Relaxed structures: Fm-3m NbC(100) on Pm-3m NiAl(110)

6 cells of NbC(100) on 5 of NiAl(110), with [01-3] along [1-1-2]; the film is strained by +0.9% and −4.8% in the plane and +0.7% along its normal. The learned potential PET-MAD placed the film on the substrate, for up to three pairs of terminations. DFT then relaxed up to 6 Å on each side of the interface, with the rest of the substrate held and the rest of the film rigid, and the same atoms of each slab alone.

The interface (30 Al, 36 C, 36 Nb and 30 Ni atoms), relaxed in r2SCAN+rVV10:
132
Lattice="-5.7145 4.0408 0 -2.8572 -8.0815 0 0 0 38.4" pbc="T T F"
Al -7.144 -4.037 7.347
Al -4.286 -4.037 7.347
Al -1.429 -4.037 7.347
Al -4.286 0.004 7.347
Al -1.429 0.003 7.347
Ni -5.715 -6.059 7.485
Ni -2.857 -6.059 7.485
Ni -5.715 -2.018 7.485
Ni -2.857 -2.018 7.485
Ni -5.715 2.023 7.485
Al -4.287 -6.061 9.407
Al -7.144 -2.02 9.407
Al -4.287 -2.02 9.407
Al -1.429 -2.02 9.407
Al -4.287 2.02 9.407
Ni -5.715 -4.041 9.462
Ni -2.858 -4.041 9.462
Ni -5.715 0 9.462
Ni -2.858 0 9.462
Ni -0.001 0 9.462
Ni -2.857 -6.061 11.43
Al -7.144 -4.041 11.439
Al -4.286 -4.041 11.439
Al -1.429 -4.041 11.439
Ni -5.714 -2.021 11.43
Ni -2.857 -2.021 11.43
Al -4.286 0 11.439
Al -1.429 0 11.439
Ni -5.714 2.02 11.43
Ni -2.857 2.02 11.43
Ni -8.542 -4.045 13.425
Al -1.435 -2.019 13.442
Ni -5.745 0.001 13.425
Ni -2.857 0.002 13.433
Al -4.278 2.019 13.442
Al -4.256 -6.052 13.459
Ni -5.7 -4.064 13.495
Ni -2.872 -4.016 13.495
Al -7.144 -2.021 13.496
Al -4.316 -2.029 13.454
Ni -5.669 -6.064 15.447
Ni -2.908 -2.012 15.436
Al -4.36 -0.014 15.394
Al -1.353 0.015 15.395
Ni -5.712 2.018 15.443
Al -7.137 -4.043 15.504
Al -1.438 -4.041 15.503
Ni -2.865 -6.03 15.576
Al -4.283 -4.042 15.611
Ni -5.704 -2.056 15.57
Ni -2.856 -0.002 17.129
Al -1.434 -1.929 17.34
Al -4.288 1.918 17.362
Al -7.131 -2.028 17.525
Al -4.419 -6.068 17.622
Al -4.152 -2.015 17.621
Ni -5.703 0.008 17.551
Ni -0.02 -0.006 17.569
Ni -2.69 -4.069 17.674
Ni -5.872 -4.033 17.65
C -5.004 0.726 19.448
C -6.41 -3.33 19.548
C -0.706 -0.672 19.48
C -2.164 -4.692 19.597
C -4.971 -6.046 19.756
C -3.599 -1.984 19.756
Nb -2.85 0.024 19.825
Nb -2.858 -6.707 19.938
Nb -4.287 -4.014 19.927
Nb -1.416 -2.718 19.92
Nb -5.712 -1.316 19.936
Nb -4.298 2.773 19.916
C -2.855 0.026 22.012
C -2.873 -6.709 22.076
Nb -4.999 -6.041 22.054
Nb -2.121 -4.693 22.093
C -4.285 -4.014 22.065
Nb -6.447 -3.333 22.097
C -1.435 -2.664 22.066
Nb -3.58 -1.984 22.055
C -5.699 -1.316 22.075
Nb -0.715 -0.662 22.085
Nb -4.994 0.717 22.09
C -4.28 2.72 22.065
Nb -2.864 -6.705 24.281
C -5.003 -6.035 24.333
C -2.144 -4.688 24.322
Nb -4.285 -4.013 24.282
C -6.427 -3.339 24.321
Nb -1.431 -2.668 24.279
C -3.568 -1.992 24.334
Nb -5.708 -1.321 24.281
C -0.717 -0.647 24.318
Nb -2.856 0.027 24.268
C -4.997 0.702 24.317
Nb -4.284 2.723 24.28
C -2.857 -6.707 26.578
Nb -5 -6.034 26.578
Nb -2.142 -4.687 26.578
C -4.285 -4.013 26.578
Nb -6.428 -3.34 26.578
C -1.428 -2.667 26.578
Nb -3.571 -1.993 26.578
C -5.714 -1.32 26.578
Nb -0.714 -0.646 26.578
C -2.857 0.027 26.578
Nb -5 0.701 26.578
C -4.285 2.721 26.578
Nb -2.859 -6.707 28.781
C -5.001 -6.035 28.845
C -2.144 -4.688 28.845
Nb -4.288 -4.013 28.781
C -6.43 -3.341 28.845
Nb -1.431 -2.666 28.781
C -3.572 -1.994 28.845
Nb -5.716 -1.319 28.781
C -0.715 -0.647 28.845
Nb -2.859 0.028 28.781
C -5.001 0.7 28.845
Nb -4.288 2.722 28.781
Nb -4.999 -6.032 30.929
Nb -2.142 -4.685 30.929
Nb -6.428 -3.338 30.929
Nb -3.571 -1.991 30.929
Nb -0.714 -0.644 30.929
Nb -4.999 0.703 30.929
C -2.856 -6.706 31.166
C -4.285 -4.012 31.166
C -1.427 -2.666 31.166
C -5.713 -1.319 31.166
C -2.856 0.028 31.166
C -4.285 2.722 31.166

The strained slab of Fm-3m NbC(100) alone (36 C and 36 Nb atoms), relaxed in r2SCAN+rVV10:
72
Lattice="-5.7145 4.0408 0 -2.8572 -8.0815 0 0 0 25.6" pbc="T T F"
C -4.996 -6.039 7.092
C -2.139 -4.692 7.093
C -6.425 -3.345 7.093
C -3.568 -1.998 7.092
C -0.71 -0.651 7.093
C -4.996 0.696 7.093
Nb -2.853 -6.712 7.29
Nb -4.282 -4.018 7.29
Nb -1.425 -2.671 7.29
Nb -5.711 -1.324 7.29
Nb -2.853 0.022 7.29
Nb -4.282 2.716 7.29
C -2.853 -6.712 9.385
Nb -4.996 -6.039 9.444
Nb -2.14 -4.692 9.444
C -4.282 -4.018 9.385
Nb -6.424 -3.345 9.444
C -1.424 -2.672 9.385
Nb -3.568 -1.998 9.444
C -5.711 -1.325 9.385
Nb -0.711 -0.651 9.444
C -2.853 0.022 9.385
Nb -4.996 0.696 9.444
C -4.282 2.716 9.385
Nb -2.854 -6.712 11.632
Nb -4.282 -4.018 11.632
Nb -1.425 -2.671 11.632
Nb -5.71 -1.325 11.632
Nb -2.854 0.022 11.632
Nb -4.282 2.716 11.632
C -4.996 -6.039 11.695
C -2.139 -4.692 11.695
C -6.425 -3.345 11.695
C -3.568 -1.998 11.695
C -0.71 -0.651 11.695
C -4.996 0.696 11.695
C -2.853 -6.713 13.934
Nb -4.996 -6.039 13.934
Nb -2.139 -4.692 13.934
C -4.282 -4.019 13.934
Nb -6.425 -3.345 13.934
C -1.425 -2.672 13.934
Nb -3.567 -1.998 13.934
C -5.71 -1.325 13.934
Nb -0.71 -0.651 13.934
C -2.853 0.022 13.934
Nb -4.996 0.696 13.934
C -4.282 2.716 13.934
Nb -2.856 -6.712 16.137
Nb -4.284 -4.018 16.137
Nb -1.427 -2.671 16.137
Nb -5.713 -1.324 16.137
Nb -2.856 0.023 16.137
Nb -4.284 2.717 16.137
C -4.998 -6.04 16.202
C -2.14 -4.693 16.202
C -6.426 -3.346 16.202
C -3.569 -1.999 16.202
C -0.712 -0.652 16.202
C -4.998 0.695 16.202
Nb -4.996 -6.037 18.285
Nb -2.139 -4.69 18.285
Nb -6.424 -3.343 18.285
Nb -3.567 -1.996 18.285
Nb -0.71 -0.649 18.285
Nb -4.996 0.698 18.285
C -2.853 -6.712 18.522
C -4.281 -4.018 18.522
C -1.424 -2.671 18.522
C -5.71 -1.324 18.522
C -2.852 0.023 18.522
C -4.281 2.717 18.522
